Relaxed structures: Zn0.25Cd0.75Se0.3125Te0.6875/Cd0.75Mg0.25Te on CdTe(001)

Each layer is strained to the substrate's lattice, and an alloy is one quasirandom cell.

Bulk Zn0.25Cd0.75Se0.3125Te0.6875, strained in its (001) plane (12 Cd, 5 Se, 11 Te and 4 Zn atoms), relaxed in r2SCAN+rVV10:
32
Lattice="9.232 0 0 0 9.232 0 0 0 11.8563" pbc="T T T"
Cd 4.721 4.603 0.58
Cd 9.147 4.702 0.64
Cd 4.796 0.003 0.703
Zn 9.074 9.147 0.743
Te 2.223 9.215 1.972
Te 2.329 4.627 2.058
Se 7.038 9.206 2.231
Te 6.917 4.635 2.341
Zn 6.959 2.159 3.57
Cd 2.29 2.276 3.578
Cd 2.304 6.952 3.631
Zn 6.952 7.071 3.612
Te 4.72 2.257 5.034
Te 9.139 2.27 5.089
Te 4.734 6.97 5.082
Te 9.133 6.958 5.138
Cd 4.673 4.603 6.633
Cd 4.536 0.008 6.739
Cd 9.177 4.592 6.693
Cd 0.053 0.021 6.793
Te 2.322 4.639 8.243
Se 2.316 9.223 8.227
Te 6.887 0.097 8.291
Te 6.906 4.519 8.361
Cd 2.372 2.207 9.737
Zn 6.83 2.273 9.771
Cd 2.285 7.045 9.802
Cd 6.921 6.957 9.797
Se 4.736 2.265 11.088
Te 9.099 2.173 11.156
Se 4.621 6.961 11.151
Se 9.195 7.079 11.214

A superlattice of the two layers (36 Cd, 5 Mg, 6 Se, 42 Te and 7 Zn atoms), relaxed in r2SCAN:
96
Lattice="9.232 0 0 0 9.232 0 0 0 37.2597" pbc="T T T"
Cd 9.135 4.618 0.616
Cd 4.712 4.618 0.65
Cd 4.779 9.224 0.725
Zn 9.072 9.216 0.718
Te 2.198 9.214 2.001
Te 2.299 4.63 2.095
Se 7.045 9.226 2.232
Te 6.935 4.618 2.368
Zn 6.958 2.159 3.606
Cd 2.29 2.277 3.609
Zn 6.963 7.071 3.613
Cd 2.271 6.953 3.665
Te 4.721 2.256 5.064
Te 9.138 2.267 5.125
Te 4.733 6.972 5.077
Te 9.113 6.963 5.179
Cd 4.683 4.614 6.649
Cd 9.173 4.592 6.724
Cd 0.051 0.024 6.832
Cd 4.546 9.23 6.757
Se 2.325 9.22 8.246
Te 6.886 0.096 8.33
Te 2.328 4.644 8.259
Te 6.905 4.523 8.395
Cd 2.38 2.209 9.746
Zn 6.834 2.276 9.805
Cd 2.294 7.045 9.825
Cd 6.929 6.957 9.841
Se 4.734 2.265 11.114
Te 9.112 2.173 11.181
Se 4.621 6.963 11.188
Se 9.212 7.081 11.251
Cd 4.713 4.6 12.466
Cd 9.18 4.7 12.531
Cd 4.792 0.01 12.594
Zn 9.086 9.153 12.635
Te 2.231 9.23 13.886
Te 2.344 4.617 13.982
Se 7.04 9.208 14.116
Te 6.928 4.632 14.2
Zn 6.964 2.169 15.444
Cd 2.306 2.27 15.524
Cd 2.344 6.962 15.531
Zn 6.955 7.059 15.48
Te 4.764 2.287 16.956
Te 9.119 2.281 16.995
Te 4.769 6.944 16.996
Te 9.139 6.947 16.991
Mg 4.688 4.605 18.528
Cd 4.668 0.012 18.623
Cd 9.171 4.617 18.597
Cd 9.205 9.228 18.647
Te 2.357 4.614 20.096
Te 2.328 0 20.202
Te 6.878 4.613 20.238
Te 6.928 0.001 20.301
Cd 2.329 2.34 21.799
Cd 2.328 6.891 21.8
Cd 6.91 2.325 21.887
Cd 6.906 6.905 21.882
Te 0.026 2.315 23.445
Te 0.022 6.916 23.446
Te 4.594 2.312 23.502
Te 4.595 6.918 23.504
Cd 0.002 -0.001 25.078
Mg 4.621 4.615 25.058
Cd 9.229 4.616 25.084
Mg 4.619 9.231 25.054
Te 2.345 4.617 26.646
Te 2.348 0 26.658
Te 6.888 0.025 26.678
Te 6.888 4.583 26.67
Cd 2.33 2.315 28.281
Mg 6.91 2.31 28.285
Cd 2.325 6.919 28.278
Cd 6.899 6.914 28.281
Te 9.214 2.323 29.846
Te 4.641 2.363 29.911
Te 0.002 6.909 29.875
Te 4.604 6.874 29.947
Cd 0.014 0.009 31.463
Cd 4.589 0.014 31.482
Cd 0.022 4.607 31.52
Mg 4.575 4.605 31.572
Te 2.292 0.009 33.125
Te 6.925 0.006 33.057
Te 6.909 4.609 33.098
Te 2.297 4.609 33.206
Cd 6.944 2.289 34.703
Cd 6.936 6.941 34.682
Cd 2.25 2.269 34.828
Cd 2.258 6.964 34.805
Te 4.648 2.282 36.337
Te 4.649 6.945 36.324
Te 9.155 2.17 36.442
Te 9.155 7.051 36.416
